Relaxed surfaces of Dy14In2O25 (P1)

Miller indices refer to the conventional cell with roughly a = 9.2 Å, b = 9.2 Å, c = 9.1 Å, alpha = 70.5°, beta = 71.0°, gamma = 109.9°. A slab's termination, or an adsorbate's site, needn't be the most stable one. Unless it was free, the lattice is the bulk crystal's, which may come from another functional.

A (-131) slab (56 Dy, 8 In and 100 O atoms), relaxed in r2SCAN with the first 73 atoms held:
164
Lattice="14.8788 0 0 -7.2134 13.0177 0 0 0 26.8742" pbc="T T F"
O 11.208 6.192 11.161
O 3.621 6.74 11.175
O 3.457 0.055 11.326
O 9.528 3.53 11.262
O 7.797 6.562 11.414
O 2.3 9.552 11.4
O 9.351 9.916 11.434
O 5.594 9.509 11.468
Dy -1.737 7.3 11.741
Dy 13.371 1.247 11.809
Dy 7.458 4.316 11.812
Dy 3.562 4.532 11.803
Dy 5.71 7.313 11.819
Dy 9.694 7.733 11.813
Dy 7.343 10.797 11.84
O -6.755 12.898 11.889
In 0.1 4.367 12.014
Dy -3.514 10.877 11.988
In 3.929 10.882 12.01
Dy 1.767 7.477 12.144
Dy 5.387 0.948 12.185
Dy 9.377 1.388 12.18
Dy 11.499 4.221 12.185
Dy 0.488 10.779 12.184
Dy 2.01 1.524 12.279
O -1.49 11.777 12.549
O 2.225 12.19 12.517
O 7.272 2.19 12.59
O 5.588 12.175 12.607
O 5.532 5.165 12.698
O -0.156 8.645 12.67
O -3.219 8.69 12.674
O 11.483 1.979 12.791
O 3.927 2.558 12.843
O -1.548 5.45 13.049
O 0.013 2.451 13.072
O 1.846 5.316 13.051
O 8.11 5.136 13.803
O 9.299 7.731 14.022
O 5.879 7.777 14.022
O 7.724 10.645 14.014
O 3.856 10.536 14.227
O -3.731 11.085 14.241
O 2.176 7.875 14.328
O 10.984 4.399 14.392
O 5.456 0.835 14.535
O 2.162 0.879 14.466
O 9.212 1.242 14.5
O 0.445 10.906 14.48
Dy 5.79 11.644 14.807
Dy 7.204 2.124 14.906
Dy 6.019 5.591 14.876
Dy 0.106 8.66 14.879
Dy -3.79 8.876 14.87
Dy -1.642 11.657 14.886
Dy 2.342 12.077 14.88
O 7.985 4.225 14.955
In 3.79 2.208 15.076
Dy 11.226 2.204 15.054
In 7.627 8.711 15.08
Dy 2.025 5.732 15.246
Dy -5.585 11.821 15.21
Dy 0.349 2.105 15.25
Dy -1.965 5.292 15.252
Dy 9.537 5.869 15.345
Dy 4.147 8.565 15.251
O -1.629 3.104 15.615
O 2.086 3.516 15.583
O 11.521 0.016 15.74
O 5.449 3.501 15.674
O -0.08 6.534 15.656
O 7.371 12.989 15.736
O -1.82 9.51 15.764
O 7.52 2.031 7.954
O 0.353 8.738 7.96
O -1.521 12.023 8.027
O 2.003 12.04 7.971
O 11.089 2.332 8.241
O 3.673 1.976 8.254
O 0.218 2.248 8.285
O 1.83 5.565 8.349
O -1.851 5.213 8.423
O 3.634 8.692 8.432
O -5.248 12.159 8.375
O 9.678 5.262 8.451
In 7.472 0.035 8.731
Dy 0.07 0.105 8.739
Dy 5.651 2.845 8.774
Dy 13.06 3.026 8.8
Dy 2.122 3.393 8.794
Dy -0.116 6.548 8.759
Dy 10.822 0.221 8.866
Dy -1.309 10.05 8.94
Dy 9.165 3.124 8.986
In 11.317 6.378 9.025
Dy 3.717 6.574 9.003
Dy -3.251 12.933 9.05
Dy 2.125 10.155 9.106
Dy 7.906 6.386 9.214
Dy -5.354 10.13 9.244
Dy 5.439 9.6 9.264
O 5.917 7.397 9.396
O 9.536 7.915 9.379
O 0.539 8.567 9.44
O 7.35 10.821 9.441
O -2.048 7.823 9.49
O 12.951 0.748 9.63
O 7.195 4.337 9.622
O 4.153 4.416 9.615
O -3.271 10.618 9.79
O 4.036 11.207 9.827
O 9.22 1.002 10.015
O 5.796 1.13 10.024
O 0.191 11.191 10.028
O 0.587 0.786 10.738
O 1.77 3.383 10.949
O 0.173 6.256 10.929
O -1.65 3.415 10.958
O -3.401 6.887 15.811
O 4.124 6.31 15.871
O 7.54 6.794 16.149
O 9.379 9.658 16.106
O 5.979 9.774 16.085
O 7.558 1.98 17.045
O 1.927 12.032 17.033
O -1.527 12.083 17.023
O 3.677 1.875 17.228
O 10.984 2.479 17.242
O 0.552 8.805 17.287
O 3.586 8.73 17.38
O -5.211 12.284 17.361
O 0.365 2.264 17.622
O 9.762 5.282 17.557
O 1.78 5.643 17.575
O -1.846 5.149 17.683
Dy 13.069 2.936 17.812
Dy 2.271 3.464 17.788
Dy -0.211 6.668 17.837
Dy 7.581 12.962 17.943
Dy 10.945 0.195 18.01
Dy 5.652 3.02 17.978
In -3.616 6.729 18.004
Dy 3.928 6.54 18.051
Dy -1.431 9.99 18.097
Dy 9.037 3.095 18.167
Dy -3.099 12.891 18.185
Dy 7.79 6.48 18.305
Dy 5.593 9.691 18.252
Dy -5.336 10.062 18.261
Dy 2.118 10.294 18.322
In 7.482 0.094 18.357
O -1.992 7.852 18.507
O 12.962 0.893 18.595
O 4.065 4.432 18.603
O 7.298 4.393 18.621
O 9.541 7.86 18.631
O 7.486 10.842 18.602
O 5.847 7.515 18.68
O 0.865 8.421 18.703
O -3.35 10.768 18.82
O 4.07 11.142 18.811
O 5.725 1.099 19.058
O 9.246 1.118 19.082
O 0.203 11.142 19.069
